Relaxed structures from a DFT study of these cases:
- Sn on Ti's site in TiSi2 (Fddd)
- Sn on Si's site in TiSi2 (Fddd)

They can include metastable forms and reference structures, such as a clean host or a free molecule. Learned potentials proposed many of the starting structures, and made any amorphous part.

A periodic cell (Si128SnTi63), relaxed in r2SCAN:
192
Lattice="9.5576 8.2293 8.5228 -9.5576 -8.2293 8.5228 9.5576 -8.2293 -8.5228" pbc="T T T"
Si 8.359 -8.954 -6.392
Ti 8.363 -6.198 -6.394
Si 7.169 -9.574 -4.264
Ti 4.776 -8.233 -4.257
Si 7.164 -6.907 -4.258
Si 4.772 -5.453 -4.254
Si 9.54 -5.459 -4.261
Ti 3.588 -10.272 -2.162
Si 3.586 -13.06 -2.146
Si 5.986 -8.941 -2.14
Si 3.579 -7.507 -2.127
Si 8.37 -7.507 -2.129
Ti 5.977 -6.172 -2.127
Ti 10.751 -6.161 -2.135
Si 3.581 -4.832 -2.131
Si 8.361 -4.831 -2.116
Si 13.136 -4.837 -2.134
Si 5.97 -3.383 -2.125
Si 10.769 -3.377 -2.091
Ti 13.145 -2.072 -2.099
Ti 8.359 -2.043 -2.099
Si 2.464 -11.147 -0.135
Si 2.407 -13.689 -0.001
Ti 0.024 -12.341 0.009
Si 4.801 -9.596 -0.034
Ti 2.365 -8.232 0.009
Ti 7.171 -8.224 -0.006
Si 4.779 -6.884 0.001
Si 9.559 -6.895 0
Si 11.943 -5.453 0
Si 2.385 -5.441 -0.009
Si 7.165 -5.447 0.005
Ti 4.775 -4.118 0.002
Ti 9.554 -4.119 0.015
Ti 14.334 -4.111 -0.004
Si 2.391 -2.773 -0.001
Si 7.161 -2.788 0.008
Si 11.954 -2.777 0.024
Si 4.778 -1.344 0.002
Si 9.55 -1.338 0.024
Si 14.344 -1.327 0.008
Ti 2.393 -0.016 -0.006
Ti 7.171 -0.004 -0.004
Ti 11.951 0.005 0.015
Si 1.195 -13.293 2.131
Si -1.377 -11.761 2.064
Sn 1.195 -10.287 2.131
Ti 5.97 -10.287 2.131
Si 8.366 -8.946 2.126
Si 3.767 -8.812 2.064
Si 6.003 -7.476 2.132
Si 1.195 -7.28 2.131
Ti 8.365 -6.169 2.132
Ti -1.194 -6.146 2.133
Ti 3.584 -6.146 2.129
Si 1.195 -4.787 2.131
Si 5.976 -4.83 2.136
Si 10.752 -4.836 2.131
Si -1.198 -3.39 2.13
Si 3.588 -3.39 2.131
Si 8.356 -3.392 2.132
Si 13.149 -3.392 2.13
Ti 1.195 -2.057 2.131
Ti 5.973 -2.057 2.131
Ti 10.752 -2.057 2.131
Ti 15.531 -2.057 2.131
Si 3.588 -0.724 2.13
Si 8.356 -0.722 2.13
Si 13.149 -0.722 2.132
Si 1.195 0.673 2.131
Si 5.976 0.716 2.126
Si 10.752 0.721 2.131
Si 15.528 0.716 2.136
Ti 3.584 2.031 2.133
Ti 8.365 2.054 2.13
Ti 13.139 2.054 2.132
Si 3.767 -11.761 2.197
Si -1.377 -8.812 2.197
Ti 11.951 -4.119 4.246
Si 9.55 -2.777 4.237
Si 11.954 -1.338 4.237
Ti 9.554 0.005 4.246
Ti -2.391 -12.344 4.259
Ti 2.365 -12.341 4.252
Si 4.801 -10.977 4.295
Si -2.412 -9.596 4.295
Si 7.183 -9.562 4.257
Ti -4.782 -8.224 4.267
Ti 0.024 -8.232 4.252
Ti 4.78 -8.229 4.259
Ti 9.556 -8.229 4.26
Si -2.389 -6.884 4.26
Si 2.407 -6.885 4.262
Si 7.175 -6.89 4.268
Si 9.561 -5.453 4.261
Si 0.004 -5.441 4.271
Si 4.783 -5.437 4.264
Ti -2.386 -4.118 4.26
Ti 2.393 -4.099 4.268
Ti 7.171 -4.111 4.265
Si -0.002 -2.773 4.263
Si 4.778 -2.77 4.259
Si 14.344 -2.788 4.253
Si 2.391 -1.341 4.263
Si 7.161 -1.327 4.253
Ti -0.004 -0.016 4.268
Ti 4.775 0.004 4.26
Si 2.385 1.326 4.271
Si 7.165 1.332 4.257
Si 11.943 1.338 4.261
Si 4.779 2.77 4.26
Si 9.559 2.78 4.262
Ti 7.171 4.109 4.267
Ti 11.949 4.114 4.26
Si -0.075 -11.147 4.396
Si 2.464 -9.427 4.396
Ti -5.975 -10.282 6.392
Si 1.178 -8.967 6.431
Si 5.977 -8.961 6.398
Si -3.597 -8.941 6.401
Si -5.98 -7.507 6.39
Si -1.189 -7.507 6.389
Si 3.586 -7.513 6.407
Si 8.366 -7.512 6.391
Ti -3.587 -6.172 6.389
Ti 1.196 -6.183 6.388
Ti 5.97 -6.172 6.396
Ti 10.753 -6.161 6.397
Si -1.191 -4.832 6.393
Si 3.577 -4.837 6.394
Si 8.368 -4.837 6.395
Si -3.581 -3.383 6.386
Si 1.194 -3.395 6.395
Si 5.961 -3.403 6.383
Si 10.735 -3.377 6.353
Ti -1.193 -2.053 6.392
Ti 3.583 -2.062 6.392
Ti 8.359 -2.072 6.361
Si 1.195 -0.719 6.395
Si 5.97 -0.732 6.386
Si 10.769 -0.738 6.353
Si 3.581 0.717 6.393
Si 8.361 0.716 6.377
Ti 10.751 2.046 6.397
Ti 5.977 2.058 6.389
Si 8.37 3.392 6.39
Si 5.986 4.826 6.401
Si 10.753 4.834 6.389
Ti 8.364 6.168 6.392
Si 9.483 -1.197 8.388
Ti 7.172 -8.226 8.524
Si -4.775 -6.907 8.52
Si 0.004 -6.891 8.523
Si 4.782 -6.897 8.528
Si 9.562 -6.903 8.514
Si -2.383 -5.453 8.516
Si 7.168 -5.46 8.524
Si 2.388 -5.449 8.522
Ti -4.778 -4.115 8.525
Ti -0.002 -4.115 8.525
Ti 4.776 -4.12 8.517
Si -2.375 -2.782 8.527
Si 2.389 -2.779 8.524
Si 7.146 -2.748 8.489
Si 0.001 -1.336 8.524
Si 4.764 -1.333 8.527
Ti 2.391 0 8.525
Ti 7.167 0 8.525
Si 4.772 1.339 8.516
Si 9.54 1.345 8.522
Si 7.164 2.792 8.52
Ti 9.554 4.131 8.517
Si 7.169 5.459 8.525
Si 9.556 6.888 8.522
Si 3.581 -3.398 10.649
Si 5.971 3.399 10.649
Si -3.555 -4.867 10.652
Si 5.944 -4.867 10.655
Si 1.195 -4.835 10.654
Si -1.192 -3.398 10.658
Ti 1.195 -2.057 10.654
Ti 5.977 -2.057 10.654
Si 3.581 -0.716 10.658
Si 1.195 0.721 10.654
Si 5.944 0.753 10.652
Ti 3.582 2.06 10.652
Si 0.001 -2.779 12.783
Si 4.764 -2.782 12.78
Si 2.389 -1.336 12.783
Si 2.388 1.335 12.785
Si 4.782 2.783 12.779
Si 1.194 -0.719 14.912

A periodic cell (Si127SnTi64), relaxed in r2SCAN:
192
Lattice="9.5576 8.2293 8.5228 -9.5576 -8.2293 8.5228 9.5576 -8.2293 -8.5228" pbc="T T T"
Si 8.312 -8.993 -6.368
Si 7.159 -6.899 -4.256
Si 9.557 -5.459 -4.262
Si 7.139 -9.577 -4.243
Ti 9.511 -8.261 -4.181
Si 3.587 -13.06 -2.128
Ti 3.581 -10.285 -2.128
Si 5.962 -8.946 -2.12
Si 3.581 -7.509 -2.128
Si 8.346 -7.5 -2.103
Ti 5.966 -6.168 -2.127
Ti 10.747 -6.17 -2.116
Si 3.581 -4.834 -2.133
Si 8.36 -4.831 -2.134
Si 13.148 -4.832 -2.124
Si 5.978 -3.393 -2.134
Si 10.751 -3.393 -2.131
Ti 13.142 -2.058 -2.129
Si 2.39 -13.688 0
Si 2.388 -11.004 0.003
Si 4.776 -9.569 0.004
Ti 2.388 -8.232 0.001
Ti 7.163 -8.233 0.01
Si 0 -6.891 0
Si 4.777 -6.895 0.001
Si 9.556 -6.895 0.009
Si 2.392 -5.458 0
Si 7.17 -5.455 0.001
Si 11.949 -5.451 0.003
Ti 0.003 -4.114 0.005
Ti 4.785 -4.123 -0.006
Ti 9.56 -4.118 -0.002
Si 2.399 -2.792 -0.009
Si 7.175 -2.783 -0.005
Si 11.947 -2.778 0.001
Si 0.003 -1.334 0.007
Si 4.808 -1.348 -0.018
Si 9.56 -1.339 -0.001
Si 14.334 -1.335 0.002
Ti 11.946 0 0
Ti 16.717 -0.001 -0.002
Ti -1.244 -14.367 2.12
Si 1.195 -12.952 2.131
Si -1.203 -11.605 2.127
Si 3.593 -11.605 2.134
Ti 1.195 -10.264 2.131
Ti 5.976 -10.283 2.132
Si -1.197 -8.945 2.129
Si 3.586 -8.945 2.133
Si 8.364 -8.949 2.132
Si 1.195 -7.509 2.131
Si 5.971 -7.51 2.131
Ti -1.195 -6.176 2.131
Ti 3.584 -6.176 2.13
Ti 8.363 -6.172 2.132
Si 1.195 -4.857 2.131
Si 5.975 -4.839 2.128
Si 10.752 -4.834 2.131
Si -1.204 -3.41 2.135
Si 3.593 -3.41 2.127
Si 8.367 -3.395 2.128
Si 13.138 -3.395 2.133
Ti 1.195 -2.13 2.131
Ti 5.983 -2.065 2.127
Ti 10.752 -2.058 2.131
Ti 15.521 -2.065 2.134
Si 3.635 -0.764 2.106
Si 8.367 -0.721 2.129
Si 13.137 -0.721 2.132
Sn 1.195 0.713 2.131
Si 5.986 0.723 2.13
Si 10.752 0.72 2.131
Si 15.519 0.723 2.132
Ti 8.368 2.058 2.132
Ti 13.137 2.058 2.13
Ti -2.391 -12.347 4.256
Ti 2.398 -12.334 4.266
Si 0.001 -11.004 4.259
Si 4.786 -11 4.265
Si -2.386 -9.569 4.257
Si 2.393 -9.563 4.264
Si 7.169 -9.564 4.263
Ti 0.001 -8.232 4.26
Ti 4.779 -8.226 4.263
Si -2.388 -6.895 4.261
Si 2.389 -6.891 4.261
Si 7.16 -6.884 4.252
Si -0.002 -5.458 4.262
Si 9.556 -5.451 4.258
Si 4.776 -5.449 4.258
Ti -2.395 -4.123 4.267
Ti 2.386 -4.114 4.257
Ti 7.166 -4.112 4.257
Ti 11.945 -4.118 4.263
Si -0.01 -2.792 4.27
Si 4.78 -2.779 4.259
Si 9.558 -2.778 4.261
Si 14.329 -2.783 4.266
Si 2.386 -1.334 4.255
Si 7.171 -1.335 4.259
Si 11.944 -1.339 4.263
Ti 4.787 -0.001 4.264
Ti 9.559 0 4.262
Ti 14.329 -0.002 4.266
Si 7.174 1.338 4.264
Si 11.946 1.336 4.262
Si 4.805 2.795 4.274
Si 9.559 2.779 4.263
Si 14.331 2.778 4.262
Ti 7.176 4.121 4.267
Ti 11.946 4.114 4.26
Si 2.486 1.388 4.359
Ti -5.971 -10.281 6.388
Ti -1.192 -10.285 6.39
Si 5.968 -8.952 6.392
Si -3.573 -8.946 6.381
Si 1.195 -8.949 6.392
Si -5.957 -7.5 6.364
Si -1.191 -7.509 6.39
Si 3.581 -7.509 6.392
Si 8.336 -7.53 6.361
Ti -3.577 -6.168 6.389
Ti 1.194 -6.173 6.392
Ti 5.966 -6.172 6.384
Ti 10.757 -6.17 6.377
Si -1.192 -4.834 6.394
Si 3.58 -4.836 6.388
Si 8.357 -4.832 6.385
Si -3.588 -3.393 6.396
Si 1.195 -3.397 6.393
Si 5.97 -3.393 6.386
Si 10.753 -3.393 6.393
Ti -1.197 -2.052 6.397
Ti 3.585 -2.059 6.391
Ti 8.363 -2.058 6.391
Si 1.204 -0.719 6.411
Si 5.979 -0.723 6.392
Si 10.752 -0.72 6.392
Si 3.611 0.699 6.423
Si 8.366 0.72 6.393
Ti 5.981 2.058 6.4
Ti 10.752 2.056 6.392
Si 8.367 3.394 6.396
Si 5.977 4.836 6.398
Si 10.752 4.832 6.392
Ti 8.362 6.17 6.394
Ti -7.121 -8.261 8.442
Si 9.461 -6.841 8.425
Ti -2.382 -8.231 8.519
Si -4.77 -6.899 8.517
Si 0.001 -6.893 8.522
Si 4.773 -6.891 8.52
Si -2.384 -5.452 8.523
Si 2.388 -5.451 8.521
Si 7.142 -5.435 8.51
Ti -4.778 -4.118 8.528
Ti 0.001 -4.115 8.524
Ti 4.771 -4.109 8.517
Ti 9.549 -4.105 8.518
Si -2.389 -2.78 8.526
Si 2.387 -2.776 8.523
Si 7.161 -2.771 8.519
Si -0.001 -1.338 8.528
Si 4.778 -1.334 8.521
Si 9.554 -1.333 8.52
Ti 2.39 0 8.532
Ti 7.168 0.003 8.522
Si 4.787 1.346 8.532
Si 7.171 2.78 8.526
Ti 4.781 4.117 8.527
Si 7.167 5.45 8.526
Ti -5.925 -6.138 10.664
Si -3.568 -4.831 10.655
Si 1.195 -4.836 10.654
Si 5.958 -4.831 10.652
Si -1.191 -3.393 10.655
Si 3.58 -3.393 10.652
Ti 1.195 -2.057 10.654
Ti 5.971 -2.054 10.652
Si 3.583 -0.72 10.652
Si 1.195 0.72 10.654
Si 5.976 0.719 10.653
Ti 3.584 2.057 10.653
Si 5.972 3.39 10.656
Si 0.002 -2.776 12.784
Si 4.778 -2.78 12.781
Si 2.391 -1.338 12.779
Ti -0.001 0 12.775
Ti 4.784 -0.004 12.774
Si 2.391 1.334 12.775
Si 4.777 2.774 12.783
Si 1.185 -0.719 14.897
